Relaxed structures from a DFT study of S substituting for Ni at the (101) twin boundary in MnP-type NiSi

They can include metastable forms and reference structures, such as a clean host or a free molecule. Learned potentials proposed many of the starting structures, and made any amorphous part.

A periodic cell (111 Ni, 1 S and 112 Si atoms), relaxed in r2SCAN with the first 40 atoms held:
224
Lattice="6.6893 7.5588 0 -6.6893 7.5588 0 0 0 26.6576" pbc="T T T"
Si -4.18 5.128 0.208
Si 2.509 5.129 0.208
Si -0.836 4.463 0.3
Ni -2.244 6.385 0.345
Ni 0.572 6.385 0.345
Ni 4.445 6.385 0.345
Si -0.836 12.023 0.3
Ni 0.572 13.943 0.345
Ni -2.636 4.137 1.7
Ni 0.964 4.137 1.699
Ni -2.636 11.696 1.7
Ni 0.964 11.696 1.699
Si 0.841 1.821 1.822
Ni -4.182 7.773 1.778
Ni 2.507 7.773 1.778
Si -2.514 9.378 1.822
Si 0.841 9.38 1.822
Si 4.175 9.378 1.822
Ni -0.835 7.816 1.908
Ni 5.854 7.816 1.908
Ni -0.835 4.036 24.75
Ni -0.835 11.595 24.75
Si -2.514 5.599 24.836
Si 0.841 5.6 24.835
Si 4.175 5.599 24.836
Si 0.841 13.159 24.835
Ni 2.507 3.994 24.88
Ni 2.507 11.553 24.88
Ni -5.725 7.917 24.958
Ni -2.636 7.916 24.958
Ni 0.964 7.916 24.958
Ni 4.053 7.916 24.958
Ni -2.244 2.605 26.313
Ni 0.572 2.605 26.313
Ni -2.244 10.165 26.313
Ni 0.572 10.164 26.313
Si -0.836 8.243 26.357
Si 5.853 8.243 26.357
Si -4.18 8.908 26.449
Si 2.509 8.908 26.449
Si -2.504 6.306 2.584
Si 0.833 6.305 2.584
Si 4.184 6.308 2.582
Si 0.834 13.865 2.581
Si -0.834 4.373 3.193
Si -0.834 11.937 3.185
Si 2.511 4.413 3.315
Si 2.506 11.972 3.315
Si -4.173 8.871 3.82
Si 2.504 8.873 3.822
Si -0.831 1.318 3.879
Si -0.835 8.865 3.88
Ni -2.508 2.879 4.017
Ni 0.84 2.878 4.018
Ni -2.497 10.436 4.02
Ni 0.826 10.434 4.021
Ni -4.18 6.618 4.131
Ni -0.834 6.58 4.138
Ni 2.51 6.621 4.131
Ni -0.833 14.148 4.133
Ni 4.178 8.239 5.441
Ni -0.825 4.388 5.498
Ni 2.528 4.395 5.545
Ni -5.829 8.239 5.452
Ni -2.51 8.226 5.451
Ni 0.84 8.23 5.458
Ni -0.83 11.945 5.49
Ni 2.498 11.954 5.544
Si -2.507 5.962 5.685
Si 0.845 5.971 5.692
Si 4.193 5.979 5.677
Si 0.836 13.541 5.687
Si -2.51 2.891 6.28
Si 0.86 2.891 6.284
Si -2.496 10.43 6.282
Si 0.825 10.435 6.29
Si -0.823 0.974 6.987
Si -4.172 8.517 7.035
Si -0.834 8.508 7.032
Si 2.515 8.518 7.017
Si -0.82 5.429 7.632
Si -0.839 12.973 7.607
Si -4.209 5.436 7.67
Si 2.555 5.441 7.665
Ni -0.822 3.169 7.831
Ni -5.871 7.023 7.818
Ni -2.508 7.006 7.783
Ni 0.854 7.013 7.81
Ni 4.209 7.026 7.787
Ni 2.501 10.727 7.847
Ni 2.543 3.171 7.863
Ni -0.849 10.717 7.866
Ni -2.501 4.781 9.16
Ni 0.879 4.836 9.173
Ni -2.445 12.349 9.228
Ni 0.774 12.383 9.197
Ni -0.816 0.996 9.267
Ni -4.15 8.539 9.298
Ni -0.843 8.514 9.307
Ni 2.516 8.528 9.277
Si 0.871 2.546 9.408
Si 0.82 10.087 9.417
Si 4.183 10.076 9.41
Si -2.483 10.11 9.523
Si -2.526 6.975 10.026
Si 4.319 7.012 10.038
Si 0.853 7.036 10.105
Si -5.952 7.066 10.132
Si -4.204 5.083 10.698
Si -0.813 5.101 10.7
Si 2.55 5.12 10.751
Si -0.794 12.822 10.889
Si -0.783 2.043 11.372
Ni -2.486 3.604 11.401
Ni 0.865 3.612 11.379
Si 2.484 9.652 11.44
Ni 0.793 11.139 11.395
Si -0.835 9.542 11.534
Si -4.171 9.582 11.506
Ni -4.159 7.249 11.572
Ni -0.918 7.233 11.601
Ni 2.621 7.329 11.555
Ni -2.472 11.204 11.596
Si -5.948 6.837 12.911
Ni -4.347 4.946 12.977
Ni 2.166 4.926 12.997
Ni -0.685 4.957 12.968
Si 0.852 6.877 13.022
Si -2.546 6.523 13.094
S 4.253 7.767 13.059
Ni -0.425 12.417 13.083
Si 4.223 5.554 13.375
Ni -0.514 1.157 13.507
Si -2.531 9.957 13.544
Si 0.83 3.047 13.559
Si -2.536 3.497 13.562
Ni 2.312 8.738 13.646
Si 0.833 10.496 13.564
Ni -0.67 8.641 13.693
Ni -4.439 8.68 13.655
Ni 2.599 3.351 15.034
Ni -0.945 10.88 15.047
Ni -0.875 3.426 15.051
Ni 2.516 10.971 15.072
Si 2.444 5.64 15.222
Si -4.204 5.725 15.172
Si -0.845 5.744 15.168
Ni -5.907 7.25 15.187
Ni 4.149 7.2 15.223
Ni -2.538 7.318 15.171
Ni 0.861 7.269 15.241
Si -0.807 13.181 15.26
Si -0.831 1.246 15.849
Si -0.832 8.746 15.945
Si -4.229 8.757 15.919
Si 2.498 8.805 15.921
Si -2.511 3.123 16.6
Si 0.845 3.142 16.561
Si -2.52 10.662 16.644
Si 0.795 10.688 16.578
Si -2.525 6.212 17.181
Si 0.829 6.214 17.238
Si 4.175 6.197 17.25
Si 0.822 13.782 17.215
Ni 2.495 4.638 17.385
Ni -0.847 4.659 17.36
Ni 4.196 8.484 17.444
Ni -0.839 12.193 17.398
Ni 2.493 12.213 17.36
Ni 0.798 0.939 17.466
Ni -2.531 8.47 17.475
Ni 0.841 8.492 17.49
Ni -2.515 3.168 18.85
Ni 0.823 3.166 18.845
Ni -4.193 6.876 18.787
Ni -0.853 6.873 18.794
Ni 2.506 6.879 18.804
Ni 5.847 6.875 18.809
Ni -2.521 10.718 18.876
Ni 0.826 10.718 18.854
Si -0.848 1.581 19.024
Si -4.203 9.14 19.012
Si -0.848 9.132 19.029
Si 2.512 9.145 19.009
Si -0.847 4.672 19.634
Si 2.498 4.675 19.649
Si 2.503 12.233 19.629
Si -0.838 12.226 19.66
Si -2.518 6.607 20.365
Si 0.821 6.613 20.366
Si 4.179 6.603 20.374
Si 0.831 14.165 20.37
Si 0.83 2.149 20.972
Si -2.514 9.697 20.986
Si 0.831 9.701 20.977
Si 4.177 9.707 20.97
Ni -4.19 8.119 21.121
Ni 2.508 8.119 21.118
Ni -2.52 4.41 21.207
Ni 0.828 4.412 21.207
Ni -0.843 8.12 21.164
Ni 5.848 8.122 21.158
Ni -2.521 11.963 21.214
Ni 0.844 11.965 21.21
Ni -0.842 2.782 22.518
Ni -0.839 10.34 22.523
Ni -4.188 10.378 22.527
Ni 2.507 10.375 22.525
Ni -5.86 6.633 22.635
Ni -2.51 6.634 22.634
Ni 0.825 6.634 22.633
Ni 4.183 6.632 22.637
Si -4.183 5.07 22.832
Si -0.844 5.072 22.774
Si 2.501 5.072 22.831
Si -0.838 12.629 22.774
Si -4.184 8.176 23.346
Si 2.507 8.173 23.344
Si -0.839 8.14 23.469
Si 5.851 8.14 23.466
Si 0.828 2.519 24.073
Si -2.508 10.081 24.075
Si 0.832 10.078 24.073
Si 4.182 10.079 24.074

A periodic cell (112 Ni and 112 Si atoms), relaxed in r2SCAN with the first 40 atoms held:
224
Lattice="6.6893 7.5588 0 -6.6893 7.5588 0 0 0 26.6576" pbc="T T T"
Si -4.18 5.128 0.208
Si 2.509 5.129 0.208
Si -0.836 4.463 0.3
Ni -2.244 6.385 0.345
Ni 0.572 6.385 0.345
Ni 4.445 6.385 0.345
Si -0.836 12.023 0.3
Ni 0.572 13.943 0.345
Ni -2.636 4.137 1.7
Ni 0.964 4.137 1.699
Ni -2.636 11.696 1.7
Ni 0.964 11.696 1.699
Si 0.841 1.821 1.822
Ni -4.182 7.773 1.778
Ni 2.507 7.773 1.778
Si -2.514 9.378 1.822
Si 0.841 9.38 1.822
Si 4.175 9.378 1.822
Ni -0.835 7.816 1.908
Ni 5.854 7.816 1.908
Ni -0.835 4.036 24.75
Ni -0.835 11.595 24.75
Si -2.514 5.599 24.836
Si 0.841 5.6 24.835
Si 4.175 5.599 24.836
Si 0.841 13.159 24.835
Ni 2.507 3.994 24.88
Ni 2.507 11.553 24.88
Ni -5.725 7.917 24.958
Ni -2.636 7.916 24.958
Ni 0.964 7.916 24.958
Ni 4.053 7.916 24.958
Ni -2.244 2.605 26.313
Ni 0.572 2.605 26.313
Ni -2.244 10.165 26.313
Ni 0.572 10.164 26.313
Si -0.836 8.243 26.357
Si 5.853 8.243 26.357
Si -4.18 8.908 26.449
Si 2.509 8.908 26.449
Si -2.505 6.301 2.584
Si 0.831 6.301 2.586
Si 4.182 6.304 2.583
Si 0.831 13.861 2.584
Si -0.837 4.363 3.191
Si -0.838 11.927 3.188
Si 2.51 4.403 3.316
Si 2.505 11.959 3.313
Si -4.176 8.857 3.822
Si 2.5 8.858 3.824
Si -0.836 1.302 3.883
Si -0.84 8.852 3.885
Ni -2.51 2.862 4.017
Ni 0.836 2.864 4.017
Ni -2.503 10.421 4.024
Ni 0.822 10.42 4.022
Ni -4.182 6.602 4.131
Ni -0.839 6.564 4.14
Ni 2.506 6.605 4.133
Ni -0.839 14.132 4.136
Ni -5.832 8.204 5.443
Ni 4.166 8.203 5.441
Ni -0.837 4.353 5.496
Ni 2.521 4.367 5.546
Ni -2.517 8.201 5.453
Ni 0.834 8.199 5.452
Ni -0.84 11.917 5.494
Ni 2.498 11.92 5.54
Si -2.513 5.936 5.687
Si 0.838 5.938 5.692
Si 4.186 5.95 5.692
Si 0.831 13.503 5.684
Si 0.849 2.853 6.281
Si -2.506 10.402 6.291
Si 0.822 10.401 6.289
Si 4.169 10.405 6.281
Si -4.181 8.479 7.031
Si -0.842 8.47 7.028
Si 2.502 8.467 7.019
Si 5.858 8.477 6.971
Si -0.846 5.379 7.626
Si -0.842 12.934 7.623
Si -4.198 5.387 7.665
Si 2.524 5.401 7.677
Ni -0.836 3.117 7.825
Ni -5.862 6.968 7.805
Ni -2.516 6.965 7.794
Ni 0.825 6.961 7.808
Ni 4.193 6.977 7.82
Ni 2.496 10.677 7.846
Ni 2.517 3.126 7.863
Ni -0.846 10.674 7.864
Ni -0.803 0.925 9.228
Ni -2.505 4.706 9.178
Ni 0.817 4.749 9.173
Ni -2.479 12.309 9.209
Ni 0.809 12.308 9.188
Ni -0.846 8.449 9.302
Ni 2.473 8.448 9.274
Ni -4.179 8.464 9.292
Si 0.847 2.48 9.435
Si 0.814 10.03 9.447
Si 4.176 9.994 9.405
Si -2.504 10.036 9.473
Si -2.543 6.914 10.047
Si 0.831 6.942 10.101
Si -5.968 6.975 10.114
Si 4.333 7.014 10.12
Si -4.181 4.993 10.732
Si -0.851 5.02 10.744
Si 2.494 5.024 10.716
Si -0.828 12.704 10.808
Si -0.796 1.807 11.393
Ni 0.811 3.518 11.438
Si 2.474 9.49 11.425
Ni 0.812 11.088 11.441
Ni -2.481 3.474 11.451
Si -4.183 9.512 11.498
Si -0.853 9.496 11.507
Ni -2.502 11.121 11.473
Ni -4.213 7.18 11.587
Ni -0.915 7.181 11.61
Ni 2.591 7.179 11.579
Ni 4.201 8.731 12.741
Ni -4.258 4.923 12.991
Ni -0.776 4.939 12.997
Ni 2.369 4.956 12.964
Si 4.238 6.408 13.047
Si -5.945 6.756 13.035
Ni -0.722 12.467 13.001
Si -2.564 6.615 13.117
Si 0.82 6.771 13.081
Si -2.504 10.174 13.498
Ni -0.279 1.205 13.602
Si 0.935 3.164 13.64
Ni 1.986 8.75 13.634
Si 0.744 10.674 13.636
Si -2.493 3.283 13.675
Ni -4.339 8.706 13.671
Ni -0.681 8.692 13.684
Ni -0.774 3.506 15.098
Ni 2.693 3.478 15.054
Si 2.529 5.795 15.122
Ni 4.2 7.405 15.096
Ni -1.007 11.006 15.073
Ni 2.457 11.043 15.086
Si -0.842 13.326 15.136
Si -4.194 5.765 15.164
Si -0.839 5.78 15.178
Ni -5.836 7.315 15.247
Ni -2.523 7.355 15.204
Ni 0.814 7.321 15.269
Si -0.796 1.319 15.83
Si 2.486 8.861 15.847
Si -4.182 8.849 15.923
Si -0.843 8.834 15.939
Si -2.504 3.201 16.555
Si 0.923 3.226 16.579
Si 0.76 10.769 16.582
Si -2.508 10.714 16.698
Si 4.19 6.324 17.13
Si -2.513 6.246 17.201
Si 0.848 6.267 17.232
Si 0.828 13.83 17.223
Ni -0.824 4.708 17.38
Ni 2.549 4.739 17.38
Ni 4.193 8.571 17.415
Ni -0.863 12.288 17.387
Ni 2.495 12.261 17.373
Ni 0.827 1.005 17.47
Ni -2.515 8.515 17.498
Ni 0.85 8.559 17.48
Ni -2.506 3.208 18.836
Ni -4.183 6.912 18.798
Ni -0.839 6.909 18.805
Ni 2.528 6.931 18.789
Ni 5.841 6.927 18.792
Ni 0.847 3.212 18.856
Ni -2.51 10.762 18.911
Ni 0.826 10.764 18.859
Si -0.84 1.63 19.007
Si -4.19 9.174 19.026
Si -0.833 9.167 19.035
Si 2.521 9.194 18.995
Si -0.835 4.706 19.64
Si 2.514 4.729 19.64
Si -0.838 12.278 19.647
Si 2.509 12.269 19.631
Si -5.861 6.643 20.364
Si -2.508 6.637 20.372
Si 0.84 6.646 20.362
Si 4.187 6.643 20.371
Si 0.838 2.178 20.973
Si -2.507 9.722 20.997
Si 0.835 9.732 20.973
Si 4.184 9.739 20.957
Ni -4.185 8.142 21.127
Ni 2.514 8.153 21.112
Ni -2.515 4.436 21.207
Ni 0.846 4.441 21.205
Ni -0.832 8.143 21.168
Ni 5.854 8.155 21.152
Ni -2.513 11.995 21.216
Ni 0.841 11.996 21.205
Ni -0.839 2.797 22.517
Ni 2.506 2.831 22.532
Ni -0.834 10.353 22.526
Ni 2.509 10.39 22.523
Ni -5.86 6.647 22.634
Ni -2.505 6.647 22.639
Ni 0.832 6.647 22.634
Ni 4.187 6.648 22.636
Si -4.182 5.083 22.831
Si -0.836 5.084 22.774
Si 2.508 5.084 22.834
Si -0.835 12.641 22.778
Si -4.183 8.185 23.349
Si 2.509 8.184 23.341
Si -0.835 8.147 23.471
Si 5.853 8.15 23.462
Si 0.829 2.524 24.074
Si -2.506 10.083 24.076
Si 0.835 10.082 24.075
Si 4.183 10.083 24.073

A periodic cell (111 Ni, 1 S and 112 Si atoms), relaxed in r2SCAN with the first 40 atoms held:
224
Lattice="6.6893 7.5588 0 -6.6893 7.5588 0 0 0 26.6576" pbc="T T T"
Si -4.18 5.128 0.208
Si 2.509 5.129 0.208
Si -0.836 4.463 0.3
Ni -2.244 6.385 0.345
Ni 0.572 6.385 0.345
Ni 4.445 6.385 0.345
Si -0.836 12.023 0.3
Ni 0.572 13.943 0.345
Ni -2.636 4.137 1.7
Ni 0.964 4.137 1.699
Ni -2.636 11.696 1.7
Ni 0.964 11.696 1.699
Si 0.841 1.821 1.822
Ni -4.182 7.773 1.778
Ni 2.507 7.773 1.778
Si -2.514 9.378 1.822
Si 0.841 9.38 1.822
Si 4.175 9.378 1.822
Ni -0.835 7.816 1.908
Ni 5.854 7.816 1.908
Ni -0.835 4.036 24.75
Ni -0.835 11.595 24.75
Si -2.514 5.599 24.836
Si 0.841 5.6 24.835
Si 4.175 5.599 24.836
Si 0.841 13.159 24.835
Ni 2.507 3.994 24.88
Ni 2.507 11.553 24.88
Ni -5.725 7.917 24.958
Ni -2.636 7.916 24.958
Ni 0.964 7.916 24.958
Ni 4.053 7.916 24.958
Ni -2.244 2.605 26.313
Ni 0.572 2.605 26.313
Ni -2.244 10.165 26.313
Ni 0.572 10.164 26.313
Si -0.836 8.243 26.357
Si 5.853 8.243 26.357
Si -4.18 8.908 26.449
Si 2.509 8.908 26.449
Si -2.509 6.306 2.583
Si 0.829 6.305 2.581
Si 4.181 6.309 2.582
Si 0.83 13.864 2.584
Si -0.834 4.377 3.194
Si -0.841 11.936 3.194
Si 2.506 4.416 3.308
Si 2.505 11.969 3.314
Si -4.184 8.865 3.824
Si 2.501 8.878 3.823
Si -0.834 1.315 3.878
Si -0.847 8.872 3.876
Ni -2.503 2.88 4.017
Ni 0.834 2.876 4.021
Ni -2.513 10.437 4.021
Ni 0.819 10.438 4.017
Ni -4.185 6.616 4.133
Ni -0.839 6.584 4.137
Ni 2.501 6.625 4.127
Ni -0.841 14.146 4.137
Ni 4.171 8.241 5.442
Ni -0.826 4.395 5.503
Ni 2.505 4.386 5.533
Ni -5.846 8.233 5.458
Ni -2.518 8.228 5.452
Ni 0.824 8.239 5.452
Ni -0.852 11.955 5.504
Ni 2.498 11.95 5.539
Si -2.506 5.964 5.686
Si 0.834 5.982 5.688
Si 4.172 5.98 5.677
Si 0.825 13.533 5.692
Si -2.504 2.893 6.28
Si 0.839 2.879 6.289
Si -2.516 10.431 6.282
Si 0.805 10.451 6.284
Si -0.843 0.956 7.011
Si -4.183 8.516 7.036
Si -0.845 8.514 7.03
Si 2.495 8.541 6.992
Si -4.2 5.439 7.645
Si 2.508 5.426 7.62
Si -0.812 5.431 7.657
Si -0.885 12.995 7.653
Ni -0.831 3.168 7.843
Ni -5.876 7.016 7.811
Ni -2.511 7.009 7.783
Ni 0.848 7.026 7.818
Ni 4.151 7.029 7.787
Ni 2.491 10.734 7.837
Ni 2.518 3.164 7.87
Ni -0.872 10.729 7.859
Ni -2.513 4.785 9.161
Ni 0.898 4.828 9.197
Ni 4.12 4.793 9.228
Ni 0.791 12.398 9.174
Ni -0.843 0.972 9.277
Ni -4.173 8.52 9.307
Ni -0.867 8.541 9.297
Ni 2.49 8.559 9.269
Si 0.85 2.533 9.418
Si 0.8 10.107 9.408
Si 4.18 10.081 9.41
Si -2.533 10.114 9.523
Si -2.491 6.979 10.026
Si 4.044 7.014 10.038
Si -5.872 7.04 10.105
Si 0.933 7.071 10.132
Si -4.204 5.104 10.7
Si -0.812 5.088 10.698
Si -0.876 12.685 10.751
Si 2.468 5.265 10.889
Si -0.815 2.095 11.439
Ni -2.531 3.609 11.402
Ni 0.875 3.584 11.395
Si 2.453 9.608 11.374
Ni 0.803 11.174 11.379
Si -4.184 9.549 11.536
Si -0.847 9.583 11.504
Ni -4.1 7.238 11.601
Ni -0.859 7.252 11.572
Ni 5.74 7.332 11.557
Ni -2.542 11.207 11.597
Si 0.933 6.843 12.908
Ni -4.33 4.96 12.968
Ni -0.668 4.95 12.978
Si -5.868 6.881 13.023
Ni -0.494 12.489 12.997
Ni 2.096 4.863 13.082
Si -2.473 6.528 13.094
S 4.109 7.77 13.062
Si 4.138 5.556 13.378
Ni 2.186 8.721 13.508
Si -2.486 9.96 13.544
Ni -0.643 1.184 13.646
Si 0.841 2.938 13.563
Si -2.482 3.498 13.563
Si 0.843 10.61 13.56
Ni -4.344 8.644 13.694
Ni -0.577 8.683 13.655
Ni 2.617 3.323 15.048
Ni -0.928 10.914 15.032
Ni -0.843 3.416 15.07
Ni 2.547 10.988 15.053
Si -4.174 5.748 15.167
Si -0.816 5.727 15.174
Ni 4.214 7.202 15.224
Ni -5.881 7.273 15.241
Ni -2.478 7.321 15.171
Ni 0.888 7.253 15.186
Si -0.773 13.201 15.225
Si 2.477 5.626 15.259
Si 2.504 8.807 15.85
Si -0.825 1.25 15.921
Si -4.183 8.747 15.946
Si -0.787 8.762 15.918
Si -2.503 3.127 16.6
Si 0.876 3.131 16.578
Si -2.495 10.665 16.644
Si 0.825 10.705 16.561
Si -2.49 6.215 17.181
Si 0.849 6.225 17.214
Si 0.843 13.776 17.239
Si 4.187 6.2 17.25
Ni 2.512 4.636 17.397
Ni -0.818 4.656 17.36
Ni 4.168 8.487 17.444
Ni -0.823 12.199 17.386
Ni 2.521 12.222 17.36
Ni -5.859 8.495 17.49
Ni -2.48 8.473 17.475
Ni 0.873 8.5 17.466
Ni -2.501 3.17 18.849
Ni -4.163 6.878 18.789
Ni -0.825 6.875 18.792
Ni 2.512 6.88 18.805
Ni 5.854 6.878 18.809
Ni 0.844 10.727 18.846
Ni 0.842 3.161 18.854
Ni -2.497 10.72 18.877
Si -0.841 1.58 19.022
Si -4.171 9.141 19.014
Si -0.816 9.134 19.027
Si 2.518 9.15 19.011
Si -0.83 4.67 19.634
Si 2.52 12.238 19.628
Si 2.511 4.676 19.656
Si -0.825 12.23 19.653
Si -5.844 6.614 20.365
Si -2.494 6.609 20.366
Si 0.835 6.609 20.371
Si 4.187 6.605 20.374
Si 0.841 2.144 20.976
Si -2.5 9.699 20.985
Si 0.841 9.709 20.972
Si 4.188 9.708 20.97
Ni -4.173 8.119 21.121
Ni 2.516 8.122 21.117
Ni -2.508 4.412 21.208
Ni 0.84 4.408 21.211
Ni -0.827 8.122 21.165
Ni 5.856 8.122 21.16
Ni -2.506 11.965 21.214
Ni 0.855 11.972 21.206
Ni -0.836 2.781 22.519
Ni -0.831 10.342 22.521
Ni -4.179 10.377 22.528
Ni 2.512 10.377 22.524
Ni -5.853 6.634 22.632
Ni -2.501 6.635 22.634
Ni 0.833 6.633 22.635
Ni 4.188 6.633 22.637
Si -4.176 5.072 22.831
Si -0.836 5.072 22.775
Si 2.51 5.071 22.832
Si -0.83 12.631 22.774
Si -4.18 8.176 23.346
Si 2.51 8.174 23.344
Si -0.834 8.141 23.469
Si 5.854 8.14 23.467
Si 0.833 2.519 24.073
Si -2.504 10.081 24.074
Si 0.836 10.078 24.074
Si 4.185 10.079 24.074

A periodic cell (112 Ni and 112 Si atoms), relaxed in r2SCAN with the first 40 atoms held:
224
Lattice="6.6893 7.5588 0 -6.6893 7.5588 0 0 0 26.6576" pbc="T T T"
Si -4.18 5.128 0.208
Si 2.509 5.129 0.208
Si -0.836 4.463 0.3
Ni -2.244 6.385 0.345
Ni 0.572 6.385 0.345
Ni 4.445 6.385 0.345
Si -0.836 12.023 0.3
Ni 0.572 13.943 0.345
Ni -2.636 4.137 1.7
Ni 0.964 4.137 1.699
Ni -2.636 11.696 1.7
Ni 0.964 11.696 1.699
Si 0.841 1.821 1.822
Ni -4.182 7.773 1.778
Ni 2.507 7.773 1.778
Si -2.514 9.378 1.822
Si 0.841 9.38 1.822
Si 4.175 9.378 1.822
Ni -0.835 7.816 1.908
Ni 5.854 7.816 1.908
Ni -0.835 4.036 24.75
Ni -0.835 11.595 24.75
Si -2.514 5.599 24.836
Si 0.841 5.6 24.835
Si 4.175 5.599 24.836
Si 0.841 13.159 24.835
Ni 2.507 3.994 24.88
Ni 2.507 11.553 24.88
Ni -5.725 7.917 24.958
Ni -2.636 7.916 24.958
Ni 0.964 7.916 24.958
Ni 4.053 7.916 24.958
Ni -2.244 2.605 26.313
Ni 0.572 2.605 26.313
Ni -2.244 10.165 26.313
Ni 0.572 10.164 26.313
Si -0.836 8.243 26.357
Si 5.853 8.243 26.357
Si -4.18 8.908 26.449
Si 2.509 8.908 26.449
Si -2.506 6.301 2.584
Si 0.832 6.302 2.583
Si 4.183 6.304 2.583
Si 0.832 13.86 2.587
Si -0.834 4.366 3.191
Si -0.84 11.927 3.195
Si 2.509 4.405 3.311
Si 2.508 11.957 3.313
Si -4.179 8.852 3.827
Si 2.506 8.862 3.826
Si -0.829 1.3 3.881
Si -0.844 8.858 3.879
Ni -2.499 2.863 4.017
Ni 0.838 2.862 4.022
Ni -2.509 10.421 4.025
Ni 0.823 10.424 4.017
Ni -4.18 6.6 4.135
Ni -0.836 6.567 4.138
Ni 2.507 6.609 4.13
Ni -0.838 14.129 4.139
Ni 0.827 8.203 5.443
Ni 4.185 8.203 5.441
Ni -0.825 4.361 5.499
Ni 2.514 4.356 5.536
Ni -5.839 8.2 5.452
Ni -2.511 8.201 5.453
Ni -0.847 11.927 5.506
Ni 2.511 11.912 5.537
Si -2.5 5.936 5.687
Si 0.841 5.944 5.685
Si 4.179 5.95 5.691
Si 0.833 13.498 5.692
Si -2.494 2.846 6.281
Si 0.842 2.843 6.288
Si -2.507 10.402 6.291
Si 0.817 10.413 6.281
Si -4.176 8.476 7.033
Si -0.836 8.474 7.026
Si 2.504 8.484 6.977
Si 5.859 8.462 7.014
Si -4.175 5.386 7.639
Si 2.51 5.383 7.636
Si -0.823 5.38 7.652
Si -0.854 12.953 7.664
Ni -0.827 3.115 7.842
Ni -5.848 6.962 7.809
Ni -2.504 6.965 7.794
Ni 0.839 6.969 7.805
Ni 4.166 6.978 7.82
Ni 2.505 10.679 7.831
Ni 2.515 3.118 7.869
Ni -0.846 10.684 7.858
Ni -2.509 4.707 9.179
Ni 0.861 4.751 9.188
Ni 4.156 4.75 9.209
Ni 2.475 8.485 9.23
Ni 0.853 12.309 9.174
Ni 5.887 8.449 9.273
Ni -4.17 8.451 9.303
Ni -0.838 8.464 9.292
Si 0.856 2.472 9.448
Si 0.823 10.039 9.436
Si 4.186 9.995 9.406
Si -2.512 10.037 9.473
Si -2.473 6.914 10.048
Si -5.851 6.944 10.101
Si 0.947 6.976 10.114
Si 4.031 7.014 10.12
Si -4.166 5.021 10.744
Si -0.835 4.995 10.733
Si -0.822 12.585 10.717
Si 2.502 5.144 10.807
Si -0.805 1.932 11.423
Ni 0.857 3.53 11.442
Si 2.464 9.368 11.397
Ni 0.857 11.078 11.437
Ni -2.539 3.476 11.452
Si -4.168 9.498 11.508
Si -0.839 9.511 11.497
Ni -2.516 11.122 11.474
Ni -4.103 7.182 11.61
Ni -0.806 7.18 11.588
Ni 5.77 7.182 11.58
Ni 4.161 8.734 12.741
Ni -4.244 4.94 12.998
Ni -0.757 4.924 12.991
Ni 2.393 4.91 13
Si 4.122 6.41 13.047
Si 0.928 6.758 13.035
Ni -0.695 12.517 12.965
Si -2.455 6.613 13.118
Si -5.837 6.773 13.082
Si -2.513 10.173 13.498
Ni -0.313 1.194 13.634
Si 0.928 3.117 13.637
Ni 1.953 8.763 13.606
Si 0.737 10.722 13.64
Si -2.53 3.286 13.675
Ni -4.337 8.694 13.685
Ni -0.677 8.707 13.67
Ni 2.679 3.447 15.074
Ni -0.788 3.484 15.084
Si 2.51 5.767 15.137
Ni 4.154 7.406 15.096
Ni -1.023 11.039 15.053
Ni 2.443 11.067 15.101
Si -0.861 13.357 15.123
Si -4.182 5.782 15.178
Si -0.827 5.765 15.165
Ni 0.816 7.316 15.248
Ni -2.496 7.356 15.204
Ni -5.833 7.322 15.27
Si -0.816 1.302 15.846
Si 2.466 8.88 15.833
Si -4.173 8.834 15.941
Si -0.835 8.851 15.922
Si -2.513 3.202 16.555
Si 0.908 3.21 16.581
Si 0.746 10.788 16.58
Si -2.508 10.715 16.698
Si 4.169 6.326 17.131
Si -2.504 6.247 17.201
Si 0.842 6.272 17.224
Si 0.821 13.827 17.233
Ni -0.823 4.702 17.374
Ni 2.534 4.73 17.387
Ni 4.169 8.572 17.416
Ni -0.879 12.299 17.381
Ni 2.496 12.269 17.38
Ni 0.819 1.001 17.48
Ni -2.497 8.516 17.499
Ni 0.842 8.565 17.471
Ni -2.511 3.209 18.837
Ni -4.18 6.913 18.8
Ni -0.837 6.91 18.803
Ni 2.517 6.932 18.788
Ni 5.83 6.929 18.793
Ni 0.841 3.206 18.859
Ni -2.51 10.763 18.911
Ni 0.819 10.772 18.857
Si -0.851 1.628 19.007
Si -4.188 9.174 19.021
Si -0.831 9.168 19.042
Si 2.509 9.198 18.995
Si -0.837 4.704 19.636
Si 2.509 4.726 19.643
Si -0.844 12.283 19.645
Si 2.507 12.271 19.635
Si -5.866 6.647 20.361
Si -2.506 6.637 20.372
Si 0.836 6.644 20.365
Si 4.178 6.644 20.371
Si 0.835 2.175 20.974
Si -2.509 9.723 20.997
Si 0.832 9.737 20.973
Si 4.181 9.739 20.958
Ni -4.185 8.142 21.125
Ni 2.508 8.155 21.111
Ni -2.516 4.436 21.208
Ni 0.842 4.438 21.205
Ni -0.832 8.144 21.17
Ni 5.848 8.154 21.153
Ni -2.516 11.996 21.217
Ni 0.837 12 21.204
Ni -0.841 2.796 22.517
Ni 2.505 2.83 22.532
Ni -0.836 10.354 22.526
Ni 2.507 10.391 22.523
Ni -5.862 6.648 22.633
Ni -2.505 6.647 22.639
Ni 0.831 6.647 22.635
Ni 4.182 6.649 22.636
Si -4.183 5.085 22.83
Si -0.838 5.083 22.775
Si 2.505 5.083 22.834
Si -0.838 12.643 22.779
Si -4.183 8.184 23.348
Si 2.508 8.185 23.341
Si -0.835 8.148 23.472
Si 5.851 8.149 23.462
Si 0.828 2.523 24.073
Si -2.507 10.084 24.076
Si 0.834 10.082 24.075
Si 4.182 10.083 24.074
